Relaxed structures: Ima2 Ca2Al2O5(010) on Pm-3m K3AuO(110)

1 cell of Ca2Al2O5(010) on 2 of K3AuO(110), with [001] along [001]; the film is strained by +2.0% and −0.5% in the plane and −0.8% along its normal. The learned potential PET-MAD placed the film on the substrate, for up to three pairs of terminations. DFT then relaxed up to 6 Å on each side of the interface, with the rest of the substrate held and the rest of the film rigid, and the same atoms of each slab alone.

The interface (28 Al, 12 Au, 28 Ca, 36 K and 82 O atoms), relaxed in r2SCAN+rVV10:
186
Lattice="5.1855 0 0 0 14.6668 0 0 0 56" pbc="T T F"
K 2.588 2.063 7.33
K 2.588 9.396 7.33
O 2.59 0.08 8.724
K 0.002 6.961 8.694
O 2.59 7.414 8.724
K 0.002 14.295 8.694
Au 5.181 3.418 8.968
Au 5.181 10.751 8.968
K 2.59 5.343 10.385
K 2.59 12.677 10.385
K 2.592 1.646 10.774
K 2.592 8.979 10.774
Au 0 0 12.4
K 0 3.667 12.4
O 2.593 3.667 12.4
Au 0 7.333 12.4
K 0 11 12.4
O 2.593 11 12.4
K 2.593 1.833 14.234
K 2.593 5.5 14.234
K 2.593 9.167 14.234
K 2.593 12.833 14.234
K 0 0 16.067
O 2.593 0 16.067
Au 0 3.667 16.067
K 0 7.333 16.067
O 2.593 7.333 16.067
Au 0 11 16.067
K 2.593 1.833 17.9
K 2.593 5.5 17.9
K 2.593 9.167 17.9
K 2.593 12.833 17.9
Au 0 0 19.734
K 0 3.667 19.734
O 2.593 3.667 19.734
Au 0 7.333 19.734
K 0 11 19.734
O 2.593 11 19.734
K 2.593 1.833 21.567
K 2.593 5.5 21.567
K 2.593 9.167 21.567
K 2.593 12.833 21.567
Au 5.169 3.602 23.289
K 5.183 7.298 23.309
K 5.178 0.1 23.388
O 2.59 7.374 23.387
O 2.584 14.614 23.438
Au 0.008 10.931 23.491
K 2.563 5.252 24.981
K 2.606 12.742 25.03
K 2.619 8.84 25.39
K 2.553 1.606 25.558
Au 5.151 6.987 26.589
Au 5.165 14.191 26.761
O 2.523 3.738 26.975
K 5.122 3.408 27.209
K 0.222 9.806 28.432
K 2.501 5.787 28.507
K 2.587 12.941 28.661
O 2.986 10.472 29.086
O 1.096 6.95 30.447
O 1.346 14.219 30.478
Al 2.489 10.416 30.752
O 0.721 10.515 30.842
O 2.86 4.986 31.243
O 2.896 1.762 31.263
Ca 0.063 1.206 31.385
Ca 0.016 5.418 31.597
Al 2.453 6.952 31.641
Ca 0.024 8.648 31.643
O 2.84 8.787 31.599
Ca 0.091 12.439 31.592
Al 2.521 0.013 31.679
O 3.021 11.803 31.785
Al 2.49 3.374 31.883
O 0.712 3.284 32.208
O 4.024 14.376 32.63
O 3.957 6.838 32.865
O 1.367 6.815 33.043
O 1.431 14.587 33.051
O 3.264 3.348 33.486
Al 5.025 3.299 33.812
Ca 2.7 12.649 33.895
Ca 2.656 8.599 34.043
O 0.14 9.063 33.963
O 0.193 12.27 33.95
Al 0.11 14.269 34.249
Al 0.063 7.06 34.262
Ca 2.677 1.277 34.434
Ca 2.643 5.405 34.388
O 0.077 1.718 34.507
O 0.172 4.857 34.521
Al 5.016 10.67 34.623
O 3.255 10.66 34.94
O 3.937 7.125 35.541
O 3.921 14.18 35.473
O 1.344 7.139 35.622
O 1.335 14.208 35.638
O 0.647 10.659 36.204
Al 2.409 10.659 36.515
O 2.737 1.73 36.638
O 2.737 4.92 36.635
Ca 0.05 1.232 36.793
Ca 0.049 5.42 36.794
Al 2.67 6.992 36.909
Al 2.67 14.326 36.91
Ca 0.049 8.564 37.025
Ca 0.049 12.754 37.026
O 2.739 9.065 37.182
O 2.736 12.253 37.184
Al 2.409 3.326 37.304
O 0.647 3.326 37.615
O 1.367 6.86 38.237
O 1.368 14.458 38.237
O 3.959 6.859 38.258
O 3.961 14.458 38.257
O 3.24 3.326 38.88
Al 5.002 3.326 39.19
O 0.144 9.063 39.313
O 0.144 12.253 39.31
Ca 2.642 8.565 39.468
Ca 2.641 12.753 39.469
Al 0.077 6.993 39.585
Al 0.077 14.325 39.584
Ca 2.642 1.231 39.701
Ca 2.642 5.42 39.701
O 0.146 1.731 39.858
O 0.143 4.92 39.86
Al 5.002 10.659 39.98
O 3.24 10.659 40.29
O 1.368 7.125 40.933
O 3.96 7.124 40.913
O 1.367 14.193 40.933
O 3.96 14.194 40.912
O 0.647 10.659 41.555
Al 2.409 10.659 41.866
O 2.737 1.73 41.989
O 2.737 4.92 41.986
Ca 0.05 1.232 42.144
Ca 0.049 5.42 42.145
Al 2.67 6.992 42.26
Al 2.67 14.326 42.261
Ca 0.049 8.564 42.376
Ca 0.049 12.754 42.377
O 2.739 9.065 42.533
O 2.736 12.253 42.535
Al 2.409 3.326 42.655
O 0.647 3.326 42.966
O 1.341 6.853 43.532
O 1.34 14.465 43.533
O 3.933 6.858 43.66
O 3.934 14.458 43.657
O 3.253 3.327 44.238
Al 5.022 3.327 44.564
O 0.126 9.089 44.632
O 0.129 12.232 44.629
Ca 2.66 8.613 44.761
Ca 2.659 12.709 44.764
Al 0.087 6.962 44.929
Al 0.086 14.348 44.93
Ca 2.66 1.237 45.099
Ca 2.662 5.413 45.105
O 0.179 1.723 45.23
O 0.179 4.933 45.228
Al 5.022 10.662 45.34
O 3.257 10.662 45.639
O 1.423 7.219 46.098
O 1.422 14.102 46.099
O 4.015 7.123 46.444
O 4.015 14.188 46.435
O 0.698 10.662 46.936
Al 2.479 10.665 47.238
O 2.905 1.77 47.385
O 2.916 4.845 47.373
Al 2.495 7.254 47.5
Al 2.494 14.082 47.502
Ca 0.052 1.321 47.606
Ca 0.055 5.325 47.608
Ca 0.046 8.593 47.777
Ca 0.044 12.728 47.786
Al 2.318 3.313 47.856
O 2.864 9.066 47.868
O 2.862 12.261 47.874
O 0.677 3.321 48.286
O 1.233 6.96 48.672
O 1.226 14.358 48.672

The strained slab of Ima2 Ca2Al2O5(010) alone (28 Al, 28 Ca and 70 O atoms), relaxed in r2SCAN+rVV10:
126
Lattice="5.1855 0 0 0 14.6668 0 0 0 32" pbc="T T F"
O 1.296 7.061 6.936
O 1.118 14.329 6.915
O 0.699 10.748 7.278
O 2.825 1.669 7.73
O 2.871 4.851 7.679
Ca 0.036 5.399 7.742
Al 2.325 10.875 7.707
Ca 0.007 1.263 7.832
Ca 0.067 8.742 7.953
Ca 0.006 12.719 7.992
Al 2.495 6.594 8.088
O 2.835 12.486 8.08
Al 2.451 14.464 8.066
Al 2.46 3.269 8.339
O 3.057 9.479 8.321
O 0.68 3.349 8.64
O 4.013 6.902 9.037
O 3.994 14.483 9.222
O 1.438 6.704 9.491
O 1.405 14.525 9.494
O 3.238 3.314 9.939
Al 5.005 3.331 10.236
O 0.173 12.228 10.337
Ca 2.684 8.594 10.42
O 0.199 9.024 10.359
Ca 2.648 12.764 10.523
Al 0.105 7.016 10.658
Al 0.067 14.323 10.656
Ca 2.655 1.26 10.809
O 0.079 4.906 10.949
Ca 2.666 5.351 10.858
O 0.133 1.767 10.955
Al 5.02 10.636 11.02
O 3.255 10.653 11.356
O 3.922 7.122 11.895
O 3.932 14.188 11.941
O 1.334 7.111 12.058
O 1.334 14.179 12.051
O 0.644 10.654 12.623
Al 2.406 10.653 12.934
O 2.733 1.724 13.057
O 2.733 4.914 13.054
Ca 0.046 1.226 13.212
Ca 0.045 5.414 13.213
Al 2.666 6.986 13.328
Al 2.666 14.321 13.329
Ca 0.046 8.559 13.444
Ca 0.045 12.748 13.445
O 2.735 9.059 13.601
O 2.733 12.248 13.604
Al 2.406 3.32 13.723
O 0.644 3.32 14.034
O 1.364 6.855 14.656
O 3.956 6.854 14.677
O 1.364 14.452 14.656
O 3.957 14.453 14.676
O 3.237 3.32 15.299
Al 4.999 3.32 15.61
O 0.14 9.058 15.732
O 0.14 12.248 15.729
Ca 2.639 8.559 15.887
Ca 2.638 12.748 15.888
Al 0.073 6.987 16.005
Al 0.073 14.319 16.003
Ca 2.638 1.225 16.12
Ca 2.638 5.415 16.12
O 0.142 1.726 16.277
O 0.14 4.914 16.279
Al 4.998 10.653 16.399
O 3.237 10.654 16.709
O 3.957 7.119 17.332
O 3.957 14.188 17.331
O 1.364 7.119 17.352
O 1.363 14.187 17.352
O 0.644 10.654 17.974
Al 2.406 10.653 18.285
O 2.733 1.724 18.408
O 2.733 4.914 18.405
Ca 0.046 1.226 18.562
Ca 0.045 5.414 18.564
Al 2.666 6.986 18.679
Al 2.666 14.321 18.68
Ca 0.046 8.559 18.795
Ca 0.045 12.748 18.796
O 2.735 9.059 18.952
O 2.733 12.248 18.954
Al 2.406 3.32 19.074
O 0.644 3.32 19.385
O 1.337 6.847 19.951
O 1.337 14.459 19.952
O 3.93 6.853 20.079
O 3.93 14.452 20.077
O 3.249 3.321 20.657
Al 5.018 3.321 20.983
O 0.125 12.227 21.048
O 0.122 9.083 21.051
Ca 2.656 8.607 21.18
Ca 2.655 12.704 21.183
Al 0.084 6.957 21.349
Al 0.082 14.342 21.349
Ca 2.656 1.231 21.518
Ca 2.658 5.407 21.524
O 0.175 1.718 21.649
O 0.175 4.927 21.647
Al 5.018 10.656 21.759
O 3.253 10.656 22.058
O 1.419 7.214 22.517
O 1.419 14.096 22.518
O 4.011 7.117 22.863
O 4.011 14.182 22.855
O 0.695 10.657 23.355
Al 2.475 10.659 23.657
O 2.901 1.764 23.804
O 2.912 4.839 23.792
Al 2.491 7.249 23.919
Al 2.491 14.076 23.921
Ca 0.048 1.316 24.025
Ca 0.052 5.319 24.027
Ca 0.042 8.588 24.196
Ca 0.04 12.722 24.205
Al 2.314 3.307 24.275
O 2.861 9.06 24.287
O 2.858 12.255 24.293
O 0.673 3.316 24.705
O 1.229 6.954 25.091
O 1.223 14.352 25.091
